Relaxed structures from a DFT study of Be on In's site at the In core of the 30° Shockley partial in InP (F-43m)

They can include metastable forms and reference structures, such as a clean host or a free molecule. Learned potentials proposed many of the starting structures, and made any amorphous part.

The defect in the perfect supercell (BeIn287P288, charge +1), relaxed in r2SCAN:
576
Lattice="21.7031 -20.4618 0 21.7031 20.4618 0 0 0 16.707" pbc="T T T"
P 21.703 -17.905 -0.001
In 24.114 -17.05 0
P 16.882 -14.5 0
P 24.119 -14.491 0
In 19.293 -13.644 0
In 26.532 -13.635 -0.001
P 12.058 -11.088 0.001
P 19.295 -11.084 0.001
P 26.54 -11.077 -0.001
In 14.469 -10.234 0.001
In 21.708 -10.23 0.001
P 14.47 -7.673 0.001
P 21.712 -7.67 0.001
In 9.642 -6.824 0.001
In 16.882 -6.82 0.002
In 24.128 -6.821 0.001
P 9.644 -4.264 0
P 16.88 -4.26 0.001
P 24.119 -4.262 0.001
In 4.817 -3.412 0
In 12.055 -3.41 0.001
In 19.293 -3.406 0.002
In 26.535 -3.415 -0.001
P 4.821 -0.852 0
P 26.529 -0.855 0.001
P 40.99 -0.858 -0.001
P 12.055 -0.85 0
P 19.29 -0.846 0.001
In 7.231 0.002 0
In 14.466 0.005 0.001
In 21.703 0.003 0.002
In 28.944 -0.01 -0.001
P 7.235 2.562 0
P 14.466 2.565 0
P 21.701 2.562 0.001
P 28.94 2.552 0
In 9.644 3.419 0
In 16.875 3.424 0.002
In 24.114 3.411 0.002
In 31.354 3.395 0
In 38.582 3.4 -0.002
P 9.649 5.978 0
P 16.872 5.983 -0.001
P 24.111 5.97 0.001
P 31.351 5.957 0
In 19.284 6.831 0.001
In 26.524 6.818 0.001
In 33.761 6.813 0.001
P 19.282 9.387 -0.001
P 26.522 9.377 0
In 21.692 10.234 0
In 28.934 10.226 0.001
P 28.933 12.786 0
In 24.101 13.64 0.001
P 24.11 16.199 -0.001
In 21.696 20.459 -0.002
In 34.989 -6.839 1.986
In 20.498 -17.052 2.088
P 20.501 -14.493 2.088
P 27.733 -14.492 2.089
In 15.676 -13.647 2.088
In 22.913 -13.639 2.088
P 15.677 -11.086 2.089
P 22.917 -11.08 2.088
P 30.147 -11.08 2.087
In 18.089 -10.232 2.089
In 25.331 -10.228 2.087
P 10.85 -7.676 2.09
P 18.09 -7.671 2.089
P 25.347 -7.669 2.083
P 32.565 -7.669 2.077
In 13.262 -6.822 2.09
In 20.504 -6.819 2.09
In 27.77 -6.825 2.071
P 6.025 -4.265 2.088
P 13.262 -4.262 2.089
P 20.499 -4.258 2.09
P 27.744 -4.266 2.085
P 34.967 -4.274 2.075
In 8.436 -3.411 2.089
In 15.674 -3.408 2.09
In 22.913 -3.41 2.09
In 30.162 -3.426 2.076
In 37.372 -3.422 2.08
P 1.201 -0.854 2.087
P 8.438 -0.852 2.088
P 22.91 -0.85 2.09
P 30.151 -0.864 2.085
P 37.378 -0.858 2.086
P 15.673 -0.848 2.089
In 3.612 -0.001 2.088
In 10.848 0.004 2.089
In 18.084 0.008 2.091
In 25.324 -0.003 2.09
In 32.571 -0.039 2.07
In 39.786 -0.005 2.087
P 32.562 2.53 2.082
P 3.616 2.558 2.088
P 10.85 2.563 2.087
P 18.081 2.568 2.09
P 25.32 2.557 2.09
P 39.791 2.556 2.088
In 6.027 3.412 2.089
In 13.259 3.422 2.088
In 20.494 3.416 2.09
In 27.733 3.405 2.089
In 34.968 3.396 2.086
P 13.258 5.98 2.085
P 20.491 5.975 2.089
P 27.731 5.965 2.09
P 34.968 5.959 2.087
In 8.44 6.826 2.088
In 22.903 6.823 2.09
In 30.144 6.812 2.089
In 15.659 6.861 2.075
P 15.646 9.424 2.054
P 22.901 9.382 2.089
P 30.142 9.372 2.089
In 10.856 10.24 2.082
In 18.064 10.246 2.083
In 25.313 10.23 2.09
In 32.553 10.226 2.09
P 18.035 12.802 2.053
P 25.311 12.789 2.089
In 20.454 13.641 2.074
In 27.724 13.637 2.09
P 20.487 16.199 2.084
In 22.898 17.048 2.087
P 14.449 12.803 4.141
P 21.703 -17.904 4.177
In 24.114 -17.051 4.177
P 16.883 -14.495 4.177
P 24.116 -14.493 4.177
In 19.295 -13.641 4.177
In 26.527 -13.64 4.177
P 12.059 -11.088 4.177
P 19.297 -11.081 4.177
P 26.53 -11.082 4.178
In 14.47 -10.234 4.178
In 21.709 -10.229 4.177
In 28.943 -10.231 4.176
P 14.471 -7.673 4.178
P 21.715 -7.669 4.176
P 28.95 -7.673 4.176
In 9.64 -6.824 4.178
In 16.884 -6.82 4.179
In 24.132 -6.822 4.173
In 31.366 -6.827 4.166
P 9.643 -4.264 4.177
P 16.881 -4.259 4.178
P 24.122 -4.262 4.177
P 31.356 -4.268 4.175
P 38.579 -4.263 4.174
In 4.815 -3.413 4.176
In 12.054 -3.41 4.178
In 19.293 -3.405 4.179
In 26.537 -3.417 4.175
In 33.771 -3.429 4.165
P 4.819 -0.854 4.176
P 26.532 -0.856 4.176
P 33.766 -0.865 4.174
P 40.994 -0.853 4.176
P 12.055 -0.85 4.177
P 19.29 -0.845 4.179
In -0.003 -0.001 4.176
In 7.23 -0.001 4.177
In 14.466 0.007 4.178
In 21.704 0.003 4.179
In 28.947 -0.01 4.174
In 36.175 -0.009 4.174
P 7.232 2.558 4.177
P 14.464 2.566 4.176
P 21.7 2.563 4.179
P 28.942 2.55 4.176
P 36.175 2.553 4.176
In 9.643 3.413 4.177
In 16.872 3.432 4.174
In 24.114 3.411 4.179
In 31.357 3.391 4.171
In 38.585 3.407 4.176
P 9.644 5.971 4.177
P 16.864 5.993 4.167
P 24.11 5.97 4.179
P 31.353 5.955 4.175
In 12.054 6.829 4.177
In 19.28 6.833 4.176
In 26.523 6.818 4.179
In 33.762 6.812 4.176
P 12.055 9.385 4.176
P 19.275 9.391 4.171
P 26.521 9.377 4.178
In 14.464 10.247 4.168
In 21.688 10.237 4.175
In 28.934 10.224 4.179
P 21.676 12.795 4.166
P 28.931 12.785 4.179
In 16.863 13.637 4.167
In 24.092 13.639 4.173
P 24.107 16.198 4.175
In 19.284 17.049 4.175
In 20.498 -17.052 6.266
P 20.499 -14.492 6.266
P 27.731 -14.493 6.266
In 15.677 -13.644 6.266
In 22.911 -13.64 6.266
P 15.678 -11.083 6.266
P 22.913 -11.081 6.266
P 30.145 -11.082 6.266
In 18.091 -10.23 6.267
In 25.326 -10.23 6.267
P 10.85 -7.676 6.266
P 18.094 -7.67 6.266
P 25.33 -7.672 6.267
P 32.558 -7.672 6.266
In 13.262 -6.822 6.266
In 20.509 -6.819 6.267
In 27.745 -6.824 6.267
In 34.972 -6.827 6.268
P 6.023 -4.266 6.265
P 13.262 -4.261 6.266
P 20.502 -4.259 6.266
P 27.739 -4.265 6.266
P 34.968 -4.266 6.265
In 8.434 -3.413 6.266
In 15.673 -3.406 6.266
In 22.916 -3.411 6.267
In 30.154 -3.42 6.266
In 37.378 -3.416 6.266
P 1.203 -0.853 6.265
P 8.437 -0.854 6.265
P 22.912 -0.851 6.266
P 30.149 -0.859 6.265
P 37.379 -0.855 6.265
P 15.672 -0.846 6.266
In 3.614 -0.001 6.266
In 10.847 0.001 6.266
In 18.082 0.014 6.266
In 25.327 -0.004 6.267
In 32.563 -0.014 6.265
In 39.788 -0.003 6.265
P 32.56 2.547 6.265
P 3.616 2.558 6.266
P 10.848 2.56 6.266
P 18.076 2.576 6.266
P 25.322 2.556 6.266
P 39.79 2.558 6.265
In 6.027 3.411 6.266
In 13.258 3.417 6.266
In 20.491 3.42 6.267
In 27.736 3.403 6.266
In 34.97 3.403 6.266
P 13.258 5.975 6.266
P 20.486 5.979 6.266
P 27.733 5.963 6.266
P 34.969 5.964 6.266
In 8.439 6.823 6.266
In 15.666 6.837 6.267
In 22.9 6.826 6.266
In 30.147 6.807 6.266
P 15.661 9.395 6.266
P 22.896 9.385 6.265
P 30.144 9.369 6.266
In 10.854 10.232 6.267
In 18.073 10.239 6.266
In 25.309 10.231 6.266
In 32.554 10.225 6.266
P 18.067 12.796 6.266
P 25.301 12.79 6.265
In 20.479 13.641 6.266
In 27.717 13.637 6.266
P 20.491 16.201 6.265
In 22.901 17.05 6.265
P 21.703 -17.904 8.354
In 24.114 -17.051 8.355
P 16.883 -14.494 8.355
P 24.116 -14.492 8.355
In 19.295 -13.641 8.355
In 26.527 -13.64 8.356
P 12.059 -11.088 8.354
P 19.297 -11.081 8.355
P 26.53 -11.082 8.356
In 14.47 -10.234 8.355
In 21.71 -10.229 8.357
In 28.943 -10.23 8.358
P 14.471 -7.673 8.354
P 21.716 -7.669 8.357
P 28.949 -7.673 8.357
In 9.64 -6.824 8.353
In 16.884 -6.82 8.354
In 24.133 -6.822 8.362
In 31.365 -6.826 8.366
P 9.643 -4.264 8.354
P 16.881 -4.259 8.354
P 24.122 -4.262 8.356
P 31.355 -4.267 8.355
P 38.579 -4.263 8.356
In 4.815 -3.413 8.354
In 12.054 -3.41 8.354
In 19.293 -3.405 8.354
In 26.537 -3.416 8.359
In 33.77 -3.427 8.364
P 4.819 -0.854 8.354
P 26.532 -0.856 8.356
P 33.766 -0.864 8.356
P 40.994 -0.853 8.354
P 12.055 -0.85 8.354
P 19.29 -0.844 8.353
In -0.003 -0.001 8.354
In 7.23 -0.001 8.354
In 14.466 0.007 8.355
In 21.704 0.003 8.354
In 28.947 -0.01 8.358
In 36.175 -0.009 8.356
P 7.232 2.558 8.354
P 14.464 2.567 8.356
P 21.7 2.563 8.353
P 28.942 2.551 8.355
P 36.175 2.553 8.354
In 9.643 3.413 8.355
In 16.872 3.432 8.359
In 24.114 3.411 8.354
In 31.357 3.391 8.361
In 38.585 3.407 8.355
P 9.644 5.971 8.355
P 16.864 5.993 8.365
P 24.11 5.97 8.352
P 31.353 5.954 8.356
In 12.054 6.829 8.356
In 19.28 6.833 8.357
In 26.523 6.818 8.353
In 33.762 6.812 8.356
P 12.055 9.385 8.357
P 19.275 9.391 8.36
P 26.521 9.377 8.352
In 14.464 10.248 8.366
In 21.688 10.237 8.357
In 28.934 10.225 8.353
P 14.448 12.804 8.393
P 21.676 12.795 8.364
P 28.931 12.785 8.352
In 16.863 13.638 8.365
In 24.092 13.639 8.358
P 24.107 16.198 8.354
In 19.284 17.049 8.355
In 20.498 -17.052 10.443
P 20.501 -14.492 10.444
P 27.733 -14.492 10.444
In 15.676 -13.647 10.444
In 22.913 -13.639 10.445
P 15.677 -11.086 10.443
P 22.917 -11.08 10.445
P 30.147 -11.08 10.445
In 18.089 -10.231 10.444
In 25.331 -10.227 10.447
P 10.85 -7.675 10.441
P 18.09 -7.671 10.443
In 13.262 -6.822 10.442
In 20.504 -6.819 10.444
P 6.025 -4.265 10.442
P 13.262 -4.262 10.442
P 20.499 -4.258 10.442
P 27.744 -4.265 10.447
In 8.436 -3.411 10.442
In 15.674 -3.407 10.443
In 22.913 -3.41 10.444
P 1.202 -0.854 10.443
P 8.438 -0.852 10.443
P 30.151 -0.863 10.446
P 37.378 -0.858 10.444
P 15.673 -0.847 10.442
P 22.91 -0.85 10.442
In 3.612 -0.001 10.443
In 10.848 0.004 10.443
In 18.084 0.009 10.443
In 25.324 -0.002 10.443
In 39.786 -0.005 10.444
P 32.562 2.53 10.449
P 3.616 2.558 10.443
P 10.85 2.564 10.444
P 18.081 2.569 10.442
P 25.32 2.557 10.442
P 39.791 2.556 10.443
In 6.027 3.412 10.443
In 13.259 3.423 10.445
In 20.494 3.417 10.443
In 27.734 3.405 10.443
In 34.968 3.397 10.446
P 13.258 5.981 10.447
P 20.491 5.975 10.442
P 27.731 5.965 10.442
P 34.968 5.959 10.444
In 8.44 6.826 10.445
In 22.903 6.824 10.442
In 30.144 6.812 10.443
P 22.901 9.382 10.442
P 30.142 9.373 10.442
In 18.062 10.247 10.45
In 25.313 10.23 10.442
In 32.554 10.226 10.443
P 25.311 12.789 10.441
In 27.723 13.638 10.442
P 20.487 16.199 10.445
In 22.898 17.048 10.444
In 32.559 -10.222 10.452
P 25.347 -7.669 10.451
P 32.563 -7.668 10.454
In 27.771 -6.825 10.464
In 34.984 -6.835 10.547
P 34.966 -4.271 10.453
In 30.161 -3.425 10.455
In 37.372 -3.421 10.451
In 32.572 -0.039 10.462
In 15.659 6.863 10.458
P 15.644 9.425 10.479
P 18.034 12.803 10.48
In 20.453 13.64 10.457
P 21.703 -17.905 12.531
In 24.114 -17.05 12.532
P 16.882 -14.5 12.532
P 24.12 -14.491 12.532
In 19.293 -13.644 12.532
In 26.532 -13.635 12.534
P 12.058 -11.088 12.531
P 19.295 -11.084 12.532
P 26.54 -11.077 12.534
In 14.469 -10.234 12.532
In 21.708 -10.23 12.533
In 28.954 -10.22 12.541
P 14.47 -7.673 12.531
P 21.712 -7.67 12.532
P 28.998 -7.664 12.549
In 9.642 -6.824 12.531
In 16.882 -6.82 12.532
In 24.128 -6.821 12.534
P 9.644 -4.264 12.53
P 16.881 -4.26 12.531
P 24.12 -4.262 12.532
P 31.366 -4.274 12.537
P 38.572 -4.268 12.538
In 4.817 -3.411 12.531
In 12.055 -3.41 12.531
In 19.293 -3.406 12.532
In 26.535 -3.415 12.534
P 4.821 -0.852 12.531
P 26.529 -0.855 12.531
P 33.774 -0.913 12.548
P 40.99 -0.857 12.531
P 12.056 -0.85 12.531
P 19.29 -0.846 12.531
In 7.231 0.002 12.531
In 14.466 0.006 12.531
In 21.704 0.003 12.531
In 28.944 -0.009 12.533
In 36.168 -0.024 12.54
P 36.173 2.541 12.533
P 7.234 2.562 12.531
P 14.466 2.565 12.531
P 21.701 2.562 12.53
P 28.94 2.552 12.531
In 9.644 3.419 12.533
In 16.875 3.425 12.531
In 24.114 3.411 12.531
In 31.354 3.395 12.532
In 38.582 3.4 12.533
P 9.648 5.978 12.532
P 16.872 5.984 12.533
P 24.111 5.97 12.53
P 31.351 5.957 12.531
In 12.055 6.843 12.536
In 19.284 6.831 12.532
In 26.524 6.818 12.531
In 33.761 6.813 12.532
P 12.059 9.396 12.54
P 19.281 9.387 12.531
P 26.522 9.377 12.53
In 21.691 10.234 12.531
In 28.934 10.226 12.531
P 21.689 12.792 12.532
P 28.933 12.786 12.53
In 24.1 13.64 12.53
P 24.11 16.199 12.53
In 19.272 17.044 12.534
In 21.696 20.459 12.532
In 31.441 -6.838 12.605
In 33.806 -3.496 12.604
In 14.44 10.339 12.572
In 16.768 13.631 12.572
P 14.328 12.89 12.766
In 20.489 -17.063 14.619
P 20.497 -14.501 14.62
P 27.749 -14.477 14.62
In 15.675 -13.647 14.62
In 22.909 -13.643 14.62
P 15.676 -11.086 14.62
P 22.914 -11.083 14.62
P 30.189 -11.044 14.62
In 18.088 -10.232 14.62
In 25.327 -10.23 14.621
In 32.598 -10.123 14.621
P 10.85 -7.676 14.619
P 18.09 -7.671 14.62
P 25.337 -7.671 14.62
P 32.837 -7.573 14.619
In 13.262 -6.822 14.62
In 20.503 -6.819 14.621
In 27.756 -6.828 14.621
Be 34.964 -6.827 14.62
P 34.969 -4.563 14.617
P 6.025 -4.264 14.618
P 13.262 -4.262 14.619
P 20.499 -4.259 14.62
P 27.74 -4.266 14.62
In 37.291 -3.492 14.619
In 8.436 -3.411 14.619
In 15.674 -3.408 14.62
In 22.913 -3.41 14.62
In 30.159 -3.425 14.62
P 1.205 -0.851 14.618
P 8.438 -0.852 14.619
P 22.909 -0.85 14.62
P 30.15 -0.861 14.619
P 37.359 -0.911 14.618
P 15.673 -0.847 14.619
In 3.616 0.004 14.619
In 10.848 0.003 14.62
In 18.084 0.008 14.62
In 25.323 -0.002 14.62
In 32.569 -0.026 14.62
In 39.764 -0.033 14.619
P 32.56 2.539 14.619
P 39.782 2.535 14.619
P 3.623 2.564 14.619
P 10.85 2.562 14.619
P 18.081 2.568 14.619
P 25.32 2.557 14.619
In 6.034 3.424 14.62
In 13.259 3.42 14.62
In 20.494 3.416 14.62
In 27.733 3.405 14.62
In 34.968 3.398 14.619
P 13.26 5.978 14.62
P 20.492 5.974 14.619
P 27.731 5.965 14.619
P 34.968 5.96 14.619
In 15.665 6.846 14.621
In 22.904 6.823 14.62
In 30.144 6.812 14.62
In 8.458 6.856 14.62
P 15.66 9.4 14.621
P 22.902 9.381 14.619
P 30.142 9.373 14.619
In 18.068 10.244 14.62
In 25.314 10.23 14.619
In 32.553 10.226 14.62
P 18.065 12.797 14.62
P 25.311 12.789 14.618
In 20.472 13.641 14.619
In 27.724 13.638 14.619
P 20.492 16.2 14.618
In 22.901 17.051 14.619
P 14.326 12.891 16.468
In 31.44 -6.84 16.635
In 33.808 -3.496 16.633
In 28.954 -10.22 16.7
P 28.997 -7.665 16.691
P 31.367 -4.275 16.701
P 38.571 -4.27 16.699
P 33.774 -0.914 16.69
In 36.168 -0.024 16.698
P 36.173 2.541 16.705
In 12.056 6.844 16.705
P 12.06 9.396 16.7
In 14.442 10.341 16.673
P 21.689 12.792 16.705
In 16.767 13.628 16.671
In 19.271 17.043 16.703
